Relaxed structures from a DFT study of As substituting for Si at the coincidence interface of Si-terminated CoSi2(111) with N-terminated WC-type TaN(0001)

They can include metastable forms and reference structures, such as a clean host or a free molecule. Learned potentials proposed many of the starting structures, and made any amorphous part.

A periodic cell (AsCo35N48Si69Ta36), relaxed in r2SCAN with the first 45 atoms held:
189
Lattice="9.3964 3.255 0 -7.5171 6.51 0 -0.7754 0.2275 25.0582" pbc="T T T"
Ta 1.243 6.477 20.294
Ta -1.62 7.061 20.345
Ta -4.402 7.584 20.32
Ta 0.317 9.251 20.282
Ta 0.34 1.654 20.4
Ta -2.516 2.176 20.389
Ta 5.021 3.206 20.403
Ta 2.19 3.766 20.399
Ta -0.641 4.386 20.411
Ta -3.502 4.877 20.402
Ta -6.312 5.417 20.385
Ta 4.037 5.917 20.4
N -1.221 1.073 21.616
N 5.325 4.849 21.649
N 1.466 8.096 21.562
N -2.223 3.815 21.657
N -5.101 4.271 21.656
N -0.349 6.086 21.668
N -5.903 7.038 21.727
N -1.121 8.677 21.718
N 3.455 2.626 21.77
N 0.604 3.313 21.799
N 2.375 5.402 21.755
N -3.159 6.54 21.75
Si 0.085 7.573 22.545
Si -4.241 7.507 22.83
Si 1.646 4.193 22.98
Si -0.588 0.895 23.198
Si -2.207 4.074 23.346
Si 5.314 4.475 23.313
Si 3.679 7.435 23.266
Co -2.213 6.383 23.612
Co -6.064 6.495 23.664
Co 6.92 2.899 23.793
Co 3.489 3.047 23.754
Co 1.75 6.306 23.801
Co -0.223 3.015 23.899
Co -4.011 3.235 24.411
Si -0.274 5.268 24.539
Si -4.089 5.486 24.519
Si 1.522 8.485 24.531
Si -2.158 1.924 24.7
Si 1.625 2.029 24.684
Si 3.479 5.184 24.723
Si -2.314 8.387 24.719
Si -1.388 6.019 0.987
Si 2.336 6.037 1.034
Si -5.216 6.057 0.992
Si 0.405 9.244 1.048
Si 0.466 2.767 1.109
Si 4.2 2.78 1.095
Si 6.058 5.915 1.456
Co -3.299 4.903 1.696
Co 0.451 4.947 1.784
Co 2.32 8.211 1.764
Co -1.41 1.626 1.901
Co 2.344 1.662 1.867
Co 4.15 4.907 1.938
Co -1.466 8.152 1.871
Si -1.401 3.848 2.632
Si -3.326 7.053 2.626
Si 0.452 7.106 2.584
Si 4.169 7.134 2.627
Si 0.474 0.579 2.655
Si 2.28 3.826 2.666
Si 6.069 3.778 2.704
Si -3.313 4.904 4.088
Si 0.439 4.906 4.118
Si 2.33 8.193 4.111
Si -1.447 1.625 4.2
Si 2.308 1.658 4.167
Si 4.167 4.908 4.22
Si -1.455 8.168 4.172
Co -1.44 3.795 4.921
Co -3.346 7.069 4.913
Co 0.469 7.092 4.859
Co 4.206 7.113 4.912
Co 0.445 0.576 4.973
Co 2.283 3.81 4.969
Co 6.044 3.826 4.989
Si -1.421 6.003 5.553
Si 4.17 2.736 5.741
Si -5.216 5.998 5.746
Si 2.324 6.004 5.674
Si 6.057 5.995 5.738
Si 0.427 9.248 5.678
Si 0.433 2.722 5.775
Si 0.485 7.115 7.144
Si -1.428 3.746 7.193
Si 2.306 3.785 7.243
Si -3.367 7.136 7.182
Si 4.154 7.076 7.188
Si 0.422 0.557 7.262
Si 6.026 3.827 7.269
Co -1.413 6.029 7.79
Co 2.349 5.972 7.986
Co 0.413 9.244 7.978
Co 4.149 2.729 8.116
Co -5.24 5.974 8.143
Co 6.007 6.012 8.122
Co 0.424 2.708 8.196
Si -3.245 4.975 8.326
Si 0.425 4.978 8.498
Si -1.476 8.122 8.746
Si -1.527 1.59 8.817
Si 2.233 8.092 8.821
Si 2.352 1.605 8.901
Si 4.126 4.861 8.898
Si -1.528 5.867 10.064
Si 0.315 9.139 10.2
Si 2.224 5.827 10.279
Si 4.151 2.669 10.417
Co -3.538 4.743 10.42
Si 5.985 5.723 10.368
Si -5.474 5.999 10.405
As 0.456 2.325 10.51
Co 0.301 4.556 10.634
Co -1.459 7.995 11.059
Co -1.562 1.407 11.176
Co 1.982 7.939 11.157
Co 4.093 4.929 11.381
Co 2.457 1.526 11.514
Si -1.774 3.789 11.57
Si -3.284 6.659 11.592
Si 4.135 7.171 11.639
Si 0.176 6.517 11.676
Si 5.993 3.63 11.975
Si 1.959 3.843 12.208
Si -7.489 6.566 12.324
N 5.285 4.776 13.148
N -1.294 8.749 13.101
N -1.212 1.055 13.157
N 3.23 2.715 13.209
N -2.148 3.818 13.248
N 2.464 5.278 13.246
N -6.061 7.083 13.171
N 1.6 8.23 13.162
N 0.668 3.317 13.347
N -5.028 4.306 13.287
N -0.281 6.026 13.262
N -3.155 6.47 13.279
Ta -2.519 2.156 14.497
Ta 4.933 3.212 14.53
Ta -3.457 4.86 14.537
Ta 4.062 5.911 14.524
Ta 1.281 6.542 14.518
Ta -1.586 7.078 14.508
Ta -4.442 7.589 14.514
Ta 0.273 9.219 14.525
Ta 0.291 1.679 14.58
Ta -0.625 4.373 14.551
Ta -6.252 5.414 14.565
Ta 2.171 3.788 14.706
N -1.281 1.093 16.012
N -2.207 3.787 16.01
N -5.024 4.316 16.017
N 5.305 4.864 16.007
N -0.319 5.984 16.002
N -3.152 6.503 15.997
N -5.976 7.06 16.029
N 1.557 8.143 16.006
N -1.281 8.68 15.998
N 3.429 2.683 16.059
N 0.596 3.264 16.086
N 2.506 5.437 16.054
Ta 1.237 6.512 17.436
Ta -1.589 7.049 17.431
Ta -4.404 7.58 17.449
Ta 0.293 9.227 17.426
Ta 0.289 1.63 17.477
Ta -2.526 2.172 17.454
Ta 4.997 3.25 17.459
Ta 2.177 3.794 17.508
Ta -0.655 4.345 17.473
Ta -3.465 4.872 17.458
Ta -6.279 5.42 17.453
Ta 4.062 5.96 17.469
N 1.551 8.135 18.845
N -1.262 1.105 18.882
N 3.443 2.703 18.905
N 0.605 3.268 18.927
N -2.216 3.807 18.917
N -5.043 4.328 18.91
N 5.313 4.865 18.912
N 2.494 5.41 18.895
N -0.342 5.976 18.87
N -3.156 6.494 18.88
N -5.978 7.044 18.896
N -1.269 8.674 18.865

A periodic cell (AsCo35N48Si69Ta36), relaxed in r2SCAN with the first 45 atoms held:
189
Lattice="9.3964 3.255 0 -7.5171 6.51 0 -0.7754 0.2275 25.0582" pbc="T T T"
Ta 1.243 6.477 20.294
Ta -1.62 7.061 20.345
Ta -4.402 7.584 20.32
Ta 0.317 9.251 20.282
Ta 0.34 1.654 20.4
Ta -2.516 2.176 20.389
Ta 5.021 3.206 20.403
Ta 2.19 3.766 20.399
Ta -0.641 4.386 20.411
Ta -3.502 4.877 20.402
Ta -6.312 5.417 20.385
Ta 4.037 5.917 20.4
N -1.221 1.073 21.616
N 5.325 4.849 21.649
N 1.466 8.096 21.562
N -2.223 3.815 21.657
N -5.101 4.271 21.656
N -0.349 6.086 21.668
N -5.903 7.038 21.727
N -1.121 8.677 21.718
N 3.455 2.626 21.77
N 0.604 3.313 21.799
N 2.375 5.402 21.755
N -3.159 6.54 21.75
Si 0.085 7.573 22.545
Si -4.241 7.507 22.83
Si 1.646 4.193 22.98
Si -0.588 0.895 23.198
Si -2.207 4.074 23.346
Si 5.314 4.475 23.313
Si 3.679 7.435 23.266
Co -2.213 6.383 23.612
Co -6.064 6.495 23.664
Co 6.92 2.899 23.793
Co 3.489 3.047 23.754
Co 1.75 6.306 23.801
Co -0.223 3.015 23.899
Co -4.011 3.235 24.411
Si -0.274 5.268 24.539
Si -4.089 5.486 24.519
Si 1.522 8.485 24.531
Si -2.158 1.924 24.7
Si 1.625 2.029 24.684
Si 3.479 5.184 24.723
Si -2.314 8.387 24.719
Si -1.38 6.02 0.985
Si 2.347 6.039 1.033
Si -5.208 6.06 0.991
Si 0.414 9.245 1.047
Si 0.475 2.768 1.108
Si 4.208 2.783 1.094
Si 6.075 5.917 1.456
Co -3.288 4.906 1.696
Co 0.463 4.949 1.78
Co 2.33 8.213 1.764
Co -1.398 1.624 1.902
Co 2.353 1.664 1.866
Co 4.164 4.91 1.936
Co -1.458 8.155 1.87
Si -1.387 3.849 2.626
Si -3.316 7.057 2.627
Si 0.462 7.108 2.576
Si 4.183 7.137 2.625
Si 0.488 0.581 2.656
Si 2.295 3.829 2.662
Si 6.081 3.78 2.707
Si -3.292 4.907 4.084
Si 0.462 4.908 4.112
Si 2.353 8.198 4.11
Si -1.427 1.624 4.199
Si 2.328 1.663 4.163
Si 4.19 4.911 4.217
Si -1.44 8.173 4.169
Co 0.488 7.097 4.846
Co -1.414 3.796 4.913
Co -3.331 7.074 4.916
Co 4.233 7.116 4.911
Co 0.469 0.58 4.976
Co 2.309 3.813 4.968
Co 6.063 3.828 4.997
Si -1.4 6.005 5.529
Si 2.347 6.014 5.655
Si 6.087 5.997 5.735
Si 0.45 9.251 5.674
Si 0.458 2.727 5.771
Si 4.193 2.74 5.75
Si -5.195 6 5.751
Si 0.51 7.127 7.13
Si -1.394 3.746 7.185
Si 2.337 3.799 7.237
Si -3.347 7.14 7.183
Si 4.194 7.075 7.186
Si 0.445 0.572 7.263
Si 6.059 3.83 7.279
Co -1.39 6.032 7.758
Co 2.373 5.993 7.958
Co 0.449 9.252 7.975
Co 4.167 2.73 8.132
Co -3.332 2.76 8.123
Co 0.46 2.733 8.221
Co -5.212 5.968 8.16
Si -3.209 4.976 8.312
Si 0.452 4.989 8.471
Si -1.418 8.105 8.706
Si -1.455 1.599 8.845
Si 2.314 1.602 8.845
Si 4.164 4.915 8.837
Si 2.255 8.092 8.829
Si -1.492 5.831 10.034
Si 0.343 9.135 10.197
Si 2.248 5.826 10.251
Co -3.517 4.734 10.403
Si 6.014 5.713 10.371
Si -5.473 5.999 10.421
Si 0.485 2.296 10.499
As 4.13 2.666 10.479
Co 0.349 4.504 10.585
Co -1.427 7.951 11.023
Co -1.497 1.409 11.172
Co 1.984 7.91 11.177
Co 4.116 4.953 11.371
Co 2.414 1.478 11.623
Si -1.711 3.757 11.565
Si -3.254 6.603 11.587
Si 4.156 7.161 11.639
Si 0.193 6.455 11.672
Si 6.088 3.653 12.026
Si 1.866 3.85 12.213
Si -7.463 6.604 12.268
N 5.289 4.775 13.143
N -1.292 8.747 13.091
N -1.221 1.053 13.156
N 3.207 2.714 13.209
N -2.146 3.813 13.24
N 2.448 5.268 13.235
N -6.064 7.093 13.187
N 1.604 8.249 13.156
N -5.029 4.305 13.288
N -0.291 6.016 13.266
N -3.153 6.472 13.276
N 0.643 3.301 13.379
Ta -2.524 2.16 14.501
Ta 4.926 3.209 14.526
Ta -3.461 4.86 14.534
Ta 4.056 5.908 14.519
Ta 1.276 6.541 14.511
Ta -1.588 7.082 14.507
Ta -4.447 7.587 14.522
Ta 0.275 9.217 14.519
Ta 0.28 1.672 14.596
Ta -0.637 4.372 14.563
Ta -6.257 5.41 14.563
Ta 2.163 3.784 14.71
N -1.287 1.091 16.016
N -2.212 3.787 16.012
N -5.028 4.314 16.015
N 5.299 4.863 16.006
N -0.323 5.986 16.002
N -3.155 6.503 15.996
N -5.979 7.057 16.033
N 1.554 8.142 16.003
N -1.285 8.682 15.996
N 3.424 2.683 16.058
N 0.591 3.261 16.095
N 2.501 5.437 16.05
Ta 1.234 6.511 17.434
Ta -1.591 7.049 17.431
Ta 0.29 9.226 17.425
Ta 0.286 1.629 17.483
Ta -2.53 2.171 17.456
Ta 4.994 3.249 17.459
Ta 2.174 3.793 17.509
Ta -0.658 4.345 17.477
Ta -3.468 4.872 17.458
Ta -6.282 5.418 17.453
Ta 4.059 5.959 17.467
Ta -4.406 7.579 17.451
N 1.549 8.135 18.844
N -1.264 1.104 18.883
N 3.442 2.703 18.905
N 0.604 3.268 18.928
N -2.218 3.807 18.918
N -5.044 4.327 18.91
N 5.311 4.865 18.912
N 2.493 5.41 18.895
N -0.343 5.977 18.87
N -3.157 6.493 18.881
N -5.979 7.042 18.898
N -1.27 8.674 18.865

A periodic cell (AsCo35N48Si69Ta36), relaxed in r2SCAN with the first 45 atoms held:
189
Lattice="9.3964 3.255 0 -7.5171 6.51 0 -0.7754 0.2275 25.0582" pbc="T T T"
Ta 1.243 6.477 20.294
Ta -1.62 7.061 20.345
Ta -4.402 7.584 20.32
Ta 0.317 9.251 20.282
Ta 0.34 1.654 20.4
Ta -2.516 2.176 20.389
Ta 5.021 3.206 20.403
Ta 2.19 3.766 20.399
Ta -0.641 4.386 20.411
Ta -3.502 4.877 20.402
Ta -6.312 5.417 20.385
Ta 4.037 5.917 20.4
N -1.221 1.073 21.616
N 5.325 4.849 21.649
N 1.466 8.096 21.562
N -2.223 3.815 21.657
N -5.101 4.271 21.656
N -0.349 6.086 21.668
N -5.903 7.038 21.727
N -1.121 8.677 21.718
N 3.455 2.626 21.77
N 0.604 3.313 21.799
N 2.375 5.402 21.755
N -3.159 6.54 21.75
Si 0.085 7.573 22.545
Si -4.241 7.507 22.83
Si 1.646 4.193 22.98
Si -0.588 0.895 23.198
Si -2.207 4.074 23.346
Si 5.314 4.475 23.313
Si 3.679 7.435 23.266
Co -2.213 6.383 23.612
Co -6.064 6.495 23.664
Co 6.92 2.899 23.793
Co 3.489 3.047 23.754
Co 1.75 6.306 23.801
Co -0.223 3.015 23.899
Co -4.011 3.235 24.411
Si -0.274 5.268 24.539
Si -4.089 5.486 24.519
Si 1.522 8.485 24.531
Si -2.158 1.924 24.7
Si 1.625 2.029 24.684
Si 3.479 5.184 24.723
Si -2.314 8.387 24.719
Si -1.387 6.022 0.986
Si 2.338 6.04 1.034
Si -5.216 6.059 0.992
Si 0.407 9.247 1.049
Si 0.466 2.77 1.109
Si 4.201 2.782 1.095
Si 6.061 5.918 1.457
Co -3.297 4.906 1.697
Co 0.452 4.952 1.784
Co 2.321 8.214 1.767
Co -1.409 1.628 1.903
Co 2.343 1.664 1.868
Co 4.153 4.909 1.939
Co -1.466 8.156 1.873
Si -1.4 3.85 2.631
Si -3.326 7.058 2.625
Si 0.453 7.11 2.586
Si 4.17 7.137 2.628
Si 0.475 0.582 2.661
Si 2.281 3.829 2.663
Si 6.07 3.782 2.711
Si -3.31 4.907 4.086
Si 0.442 4.911 4.118
Si 2.333 8.199 4.115
Si -1.447 1.625 4.203
Si 2.308 1.663 4.168
Si 4.171 4.912 4.221
Si -1.454 8.176 4.174
Co -1.437 3.795 4.922
Co -3.346 7.074 4.911
Co 0.469 7.1 4.861
Co 4.213 7.119 4.914
Co 0.445 0.583 4.983
Co 2.286 3.814 4.966
Co 6.044 3.831 5.002
Si -1.422 6.007 5.534
Si 4.17 2.74 5.747
Si -5.216 6.005 5.748
Si 2.328 6.012 5.663
Si 6.062 5.997 5.747
Si 0.43 9.257 5.694
Si 0.436 2.728 5.781
Si 0.49 7.122 7.144
Si -1.428 3.748 7.195
Si 2.309 3.786 7.238
Si -3.386 7.143 7.182
Si 4.168 7.082 7.189
Si 0.424 0.581 7.28
Si 6.028 3.831 7.287
Co -1.42 6.031 7.763
Co 2.362 5.974 7.967
Co 0.419 9.249 7.986
Co 4.131 2.732 8.131
Co -5.234 5.989 8.146
Co 6.016 6.013 8.143
Co 0.435 2.734 8.23
Si -3.244 4.981 8.327
Si 0.425 4.988 8.467
Si -1.516 8.096 8.708
Si -1.488 1.638 8.832
Si 2.28 8.077 8.795
Si 4.132 4.863 8.904
Si 2.311 1.625 8.964
Si -1.522 5.829 10.048
As 0.3 9.09 10.245
Si 2.233 5.822 10.259
Si 4.124 2.661 10.431
Co -3.519 4.717 10.42
Si 5.977 5.708 10.396
Si -5.469 6 10.412
Si 0.419 2.316 10.516
Co 0.33 4.524 10.578
Co -1.513 7.939 11.022
Co -1.55 1.408 11.184
Co 2.032 7.914 11.156
Co 4.067 4.921 11.414
Co 2.416 1.533 11.538
Si -1.706 3.733 11.569
Si -3.283 6.635 11.589
Si 4.148 7.165 11.646
Si 0.185 6.457 11.667
Si 5.957 3.628 11.985
Si 1.882 3.829 12.183
Si -7.441 6.622 12.283
N 1.613 8.257 13.146
N -1.297 8.756 13.09
N -1.203 1.054 13.166
N 3.227 2.702 13.215
N -2.142 3.812 13.243
N 5.279 4.776 13.16
N 2.464 5.262 13.218
N -6.048 7.091 13.198
N -5.018 4.306 13.292
N -0.286 6.022 13.262
N -3.161 6.465 13.279
N 0.652 3.301 13.368
Ta -2.517 2.155 14.496
Ta 4.931 3.209 14.533
Ta -3.453 4.857 14.537
Ta 4.059 5.909 14.522
Ta 1.282 6.54 14.505
Ta -1.587 7.08 14.503
Ta -4.439 7.587 14.521
Ta 0.278 9.215 14.51
Ta 0.288 1.674 14.595
Ta -0.629 4.373 14.558
Ta -6.252 5.41 14.563
Ta 2.17 3.786 14.698
N -1.283 1.09 16.014
N -2.206 3.785 16.012
N -5.023 4.314 16.016
N 5.303 4.864 16.007
N 2.504 5.436 16.047
N -0.319 5.985 16
N -3.15 6.502 15.998
N -5.976 7.057 16.035
N 1.558 8.141 16
N -1.28 8.68 15.996
N 3.426 2.683 16.059
N 0.597 3.264 16.09
Ta 1.237 6.511 17.432
Ta -1.588 7.049 17.43
Ta 0.293 9.225 17.422
Ta 0.289 1.629 17.481
Ta -2.527 2.17 17.454
Ta 4.997 3.249 17.459
Ta 2.176 3.794 17.506
Ta -0.654 4.345 17.475
Ta -3.465 4.871 17.459
Ta -6.279 5.418 17.453
Ta 4.062 5.959 17.467
Ta -4.404 7.579 17.451
N 1.55 8.134 18.843
N -1.263 1.103 18.882
N 3.443 2.704 18.905
N 0.606 3.268 18.927
N -2.216 3.806 18.918
N -5.043 4.327 18.91
N 5.313 4.865 18.913
N 2.494 5.41 18.893
N -0.342 5.977 18.869
N -3.156 6.493 18.88
N -5.978 7.042 18.898
N -1.268 8.673 18.864

A periodic cell (AsCo35N48Si69Ta36), relaxed in r2SCAN with the first 45 atoms held:
189
Lattice="9.3964 3.255 0 -7.5171 6.51 0 -0.7754 0.2275 25.0582" pbc="T T T"
Ta 1.243 6.477 20.294
Ta -1.62 7.061 20.345
Ta -4.402 7.584 20.32
Ta 0.317 9.251 20.282
Ta 0.34 1.654 20.4
Ta -2.516 2.176 20.389
Ta 5.021 3.206 20.403
Ta 2.19 3.766 20.399
Ta -0.641 4.386 20.411
Ta -3.502 4.877 20.402
Ta -6.312 5.417 20.385
Ta 4.037 5.917 20.4
N -1.221 1.073 21.616
N 5.325 4.849 21.649
N 1.466 8.096 21.562
N -2.223 3.815 21.657
N -5.101 4.271 21.656
N -0.349 6.086 21.668
N -5.903 7.038 21.727
N -1.121 8.677 21.718
N 3.455 2.626 21.77
N 0.604 3.313 21.799
N 2.375 5.402 21.755
N -3.159 6.54 21.75
Si 0.085 7.573 22.545
Si -4.241 7.507 22.83
Si 1.646 4.193 22.98
Si -0.588 0.895 23.198
Si -2.207 4.074 23.346
Si 5.314 4.475 23.313
Si 3.679 7.435 23.266
Co -2.213 6.383 23.612
Co -6.064 6.495 23.664
Co 6.92 2.899 23.793
Co 3.489 3.047 23.754
Co 1.75 6.306 23.801
Co -0.223 3.015 23.899
Co -4.011 3.235 24.411
Si -0.274 5.268 24.539
Si -4.089 5.486 24.519
Si 1.522 8.485 24.531
Si -2.158 1.924 24.7
Si 1.625 2.029 24.684
Si 3.479 5.184 24.723
Si -2.314 8.387 24.719
Si -1.388 6.027 0.986
Si 2.337 6.048 1.033
Si -5.217 6.066 0.991
Si 0.405 9.254 1.048
Si 0.465 2.779 1.107
Si 4.2 2.79 1.095
Si 6.056 5.93 1.457
Co -3.299 4.917 1.698
Co 0.452 4.959 1.783
Co 2.319 8.223 1.765
Co -1.413 1.639 1.897
Co 2.342 1.673 1.866
Co 4.15 4.918 1.937
Co -1.466 8.164 1.871
Si -1.402 3.861 2.629
Si -3.327 7.069 2.623
Si 0.452 7.118 2.583
Si 4.168 7.148 2.629
Si 0.472 0.594 2.653
Si 2.28 3.839 2.664
Si 6.068 3.792 2.704
Si -3.313 4.927 4.084
Si 0.439 4.928 4.116
Si 2.332 8.216 4.113
Si -1.452 1.647 4.194
Si 2.305 1.683 4.165
Si 4.166 4.932 4.217
Si -1.454 8.194 4.17
Co -1.442 3.816 4.917
Co -3.347 7.096 4.909
Co 0.468 7.116 4.858
Co 4.213 7.137 4.914
Co 0.439 0.605 4.97
Co 2.283 3.834 4.968
Co 6.041 3.851 4.992
Si -1.425 6.024 5.532
Si 4.169 2.762 5.743
Si -5.22 6.031 5.737
Si 2.326 6.033 5.666
Si 6.061 6.018 5.743
Si 0.429 9.275 5.677
Si 0.43 2.751 5.775
Si 0.483 7.155 7.14
Si -1.438 3.777 7.189
Si 2.303 3.814 7.238
Si 4.169 7.116 7.185
Si -3.389 7.179 7.184
Si 0.412 0.617 7.268
Si 6.039 3.855 7.268
Co -1.433 6.077 7.759
Co 2.357 6.018 7.963
Co 0.406 9.281 7.979
Co -3.362 2.789 8.149
Co 4.136 2.763 8.128
Co -5.247 6.027 8.121
Co 0.426 2.763 8.227
Si -3.258 5.02 8.327
Si 0.388 5.004 8.435
Si -1.482 8.152 8.744
Si 4.182 4.89 8.797
Si 2.24 8.169 8.78
Si -1.482 1.62 8.863
Si 2.309 1.658 8.96
Si -1.516 5.876 10.04
Si 0.333 9.139 10.209
As 2.271 5.805 10.269
Si 4.152 2.691 10.423
Co -3.485 4.733 10.424
Si 5.987 5.718 10.405
Si -5.453 6.016 10.385
Si 0.419 2.353 10.518
Co 0.321 4.573 10.581
Co 2.019 7.935 11.147
Co -1.47 8.002 11.056
Co -1.528 1.404 11.193
Co 2.438 1.559 11.504
Co 4.093 4.955 11.502
Si -1.688 3.755 11.566
Si -3.277 6.656 11.589
Si 0.142 6.518 11.692
Si 4.213 7.215 11.653
Si 6.009 3.63 11.975
Si 1.862 3.788 12.204
Si -7.465 6.608 12.272
N 1.608 8.241 13.148
N -1.294 8.745 13.097
N -1.213 1.05 13.172
N 3.229 2.691 13.218
N -2.134 3.811 13.242
N 5.291 4.77 13.155
N 2.467 5.244 13.199
N -6.062 7.083 13.185
N -5.017 4.316 13.302
N -0.291 6.016 13.272
N -3.158 6.467 13.278
N 0.646 3.288 13.382
Ta -2.516 2.153 14.499
Ta 4.932 3.204 14.531
Ta -3.448 4.855 14.539
Ta 4.062 5.904 14.518
Ta 1.283 6.532 14.508
Ta -1.589 7.075 14.512
Ta -4.442 7.583 14.518
Ta 0.278 9.209 14.516
Ta 0.287 1.663 14.597
Ta -0.628 4.368 14.566
Ta -6.255 5.408 14.563
Ta 2.171 3.781 14.702
N -1.284 1.087 16.016
N -2.205 3.782 16.015
N -5.022 4.311 16.015
N 5.303 4.861 16.006
N 2.506 5.433 16.045
N -0.318 5.982 16.005
N -3.15 6.499 16
N -5.977 7.052 16.034
N 1.557 8.135 16.001
N -1.281 8.677 15.998
N 3.427 2.679 16.058
N 0.597 3.258 16.093
Ta 1.237 6.508 17.433
Ta -1.588 7.046 17.433
Ta 0.293 9.222 17.425
Ta 0.289 1.626 17.482
Ta -2.527 2.168 17.456
Ta 4.997 3.247 17.459
Ta 2.177 3.791 17.507
Ta -0.654 4.342 17.478
Ta -3.465 4.869 17.46
Ta -6.279 5.415 17.453
Ta 4.062 5.957 17.466
Ta -4.404 7.577 17.451
N 1.551 8.133 18.844
N -1.263 1.102 18.883
N 3.443 2.702 18.905
N 0.606 3.267 18.928
N -2.216 3.805 18.919
N -5.043 4.326 18.91
N 5.312 4.864 18.912
N 2.494 5.408 18.894
N -0.341 5.975 18.87
N -3.156 6.492 18.881
N -5.978 7.041 18.898
N -1.268 8.673 18.866

A periodic cell (AsCo35N48Si69Ta36), relaxed in r2SCAN with the first 45 atoms held:
189
Lattice="9.3964 3.255 0 -7.5171 6.51 0 -0.7754 0.2275 25.0582" pbc="T T T"
Ta 1.243 6.477 20.294
Ta -1.62 7.061 20.345
Ta -4.402 7.584 20.32
Ta 0.317 9.251 20.282
Ta 0.34 1.654 20.4
Ta -2.516 2.176 20.389
Ta 5.021 3.206 20.403
Ta 2.19 3.766 20.399
Ta -0.641 4.386 20.411
Ta -3.502 4.877 20.402
Ta -6.312 5.417 20.385
Ta 4.037 5.917 20.4
N -1.221 1.073 21.616
N 5.325 4.849 21.649
N 1.466 8.096 21.562
N -2.223 3.815 21.657
N -5.101 4.271 21.656
N -0.349 6.086 21.668
N -5.903 7.038 21.727
N -1.121 8.677 21.718
N 3.455 2.626 21.77
N 0.604 3.313 21.799
N 2.375 5.402 21.755
N -3.159 6.54 21.75
Si 0.085 7.573 22.545
Si -4.241 7.507 22.83
Si 1.646 4.193 22.98
Si -0.588 0.895 23.198
Si -2.207 4.074 23.346
Si 5.314 4.475 23.313
Si 3.679 7.435 23.266
Co -2.213 6.383 23.612
Co -6.064 6.495 23.664
Co 6.92 2.899 23.793
Co 3.489 3.047 23.754
Co 1.75 6.306 23.801
Co -0.223 3.015 23.899
Co -4.011 3.235 24.411
Si -0.274 5.268 24.539
Si -4.089 5.486 24.519
Si 1.522 8.485 24.531
Si -2.158 1.924 24.7
Si 1.625 2.029 24.684
Si 3.479 5.184 24.723
Si -2.314 8.387 24.719
Si -1.386 6.024 0.986
Si 2.339 6.045 1.033
Si -5.214 6.064 0.991
Si 0.408 9.251 1.048
Si 0.468 2.775 1.108
Si 4.202 2.787 1.094
Si 6.06 5.926 1.456
Co -3.297 4.912 1.698
Co 0.453 4.955 1.782
Co 2.322 8.219 1.765
Co -1.41 1.635 1.897
Co 2.346 1.67 1.866
Co 4.154 4.916 1.937
Co -1.464 8.16 1.871
Si 0.476 0.59 2.649
Si -1.399 3.857 2.631
Si -3.324 7.064 2.626
Si 0.454 7.114 2.58
Si 4.171 7.144 2.629
Si 2.284 3.835 2.661
Si 6.072 3.787 2.702
Si -3.306 4.919 4.086
Si 0.445 4.92 4.115
Si 2.337 8.212 4.113
Si -1.448 1.645 4.194
Si 2.314 1.673 4.165
Si 4.177 4.926 4.218
Si -1.452 8.184 4.171
Co -1.435 3.812 4.92
Co -3.341 7.084 4.912
Co 0.472 7.106 4.852
Co 4.218 7.132 4.916
Co 0.442 0.604 4.962
Co 2.294 3.825 4.963
Co 6.051 3.843 4.988
Si -1.419 6.017 5.547
Si 4.181 2.751 5.739
Si -5.219 6.024 5.741
Si 2.333 6.025 5.655
Si 6.066 6.01 5.745
Si 0.435 9.266 5.671
Si 0.437 2.75 5.775
Si 0.483 7.135 7.13
Si -1.435 3.774 7.196
Si 2.327 3.806 7.234
Si -3.376 7.15 7.185
Si 4.178 7.105 7.194
Si 0.409 0.615 7.251
Si 6.047 3.848 7.271
Co -1.426 6.053 7.784
Co 2.368 5.989 7.956
Co 0.429 9.267 7.972
Co 4.171 2.748 8.11
Co -3.36 2.769 8.134
Co -5.265 6.031 8.105
Co 0.431 2.763 8.223
Si -3.261 4.994 8.37
Si 0.431 5.009 8.458
Si -1.458 8.139 8.745
Si -1.471 1.615 8.85
Si 2.218 8.081 8.787
Si 2.335 1.7 8.862
Si 4.156 4.88 8.89
Si -1.487 5.855 10.053
Si 2.258 5.83 10.244
Si 0.353 9.148 10.19
Si 4.186 2.664 10.415
Si 6.027 5.728 10.385
As -5.437 6.015 10.42
Si 0.462 2.332 10.508
Co -3.458 4.744 10.492
Co 0.353 4.538 10.572
Co -1.403 7.992 11.054
Co -1.494 1.397 11.189
Co 1.959 7.888 11.181
Co 4.125 4.903 11.358
Co 2.491 1.595 11.584
Si -1.659 3.745 11.575
Si -3.186 6.703 11.608
Si 4.157 7.116 11.647
Si 0.202 6.459 11.684
Si 6.018 3.631 11.973
Si 1.856 3.856 12.184
Si -7.5 6.609 12.316
N 5.29 4.77 13.144
N -1.287 8.747 13.099
N -1.23 1.063 13.179
N 3.235 2.689 13.214
N -2.132 3.807 13.242
N 2.451 5.258 13.227
N -6.073 7.091 13.182
N 1.602 8.249 13.154
N -5.03 4.302 13.28
N -0.288 6.014 13.273
N -3.15 6.469 13.286
N 0.65 3.295 13.372
Ta -2.524 2.156 14.502
Ta 4.932 3.207 14.525
Ta -3.456 4.855 14.532
Ta 4.058 5.905 14.517
Ta 1.28 6.538 14.514
Ta -1.584 7.078 14.515
Ta -4.444 7.581 14.52
Ta 0.273 9.214 14.528
Ta 0.286 1.67 14.598
Ta -0.629 4.37 14.564
Ta -6.253 5.408 14.562
Ta 2.172 3.78 14.697
N -1.286 1.09 16.019
N -2.209 3.786 16.013
N -5.024 4.312 16.013
N 5.301 4.862 16.006
N 2.503 5.432 16.047
N -0.319 5.983 16.006
N -3.152 6.499 15.999
N -5.978 7.054 16.033
N 1.558 8.139 16.005
N -1.282 8.679 16
N 3.427 2.679 16.056
N 0.597 3.261 16.092
Ta 1.237 6.509 17.435
Ta -1.589 7.047 17.433
Ta 0.292 9.224 17.428
Ta 0.288 1.628 17.482
Ta -2.529 2.17 17.456
Ta 4.996 3.248 17.459
Ta 2.176 3.792 17.506
Ta -0.655 4.343 17.477
Ta -3.466 4.87 17.458
Ta -6.279 5.416 17.453
Ta 4.061 5.957 17.465
Ta -4.405 7.578 17.451
N 1.551 8.133 18.845
N -1.263 1.104 18.884
N 3.442 2.703 18.905
N 0.606 3.268 18.927
N -2.217 3.806 18.918
N -5.043 4.326 18.909
N 5.312 4.864 18.912
N 2.494 5.409 18.894
N -0.342 5.976 18.871
N -3.157 6.492 18.881
N -5.978 7.042 18.898
N -1.269 8.673 18.866
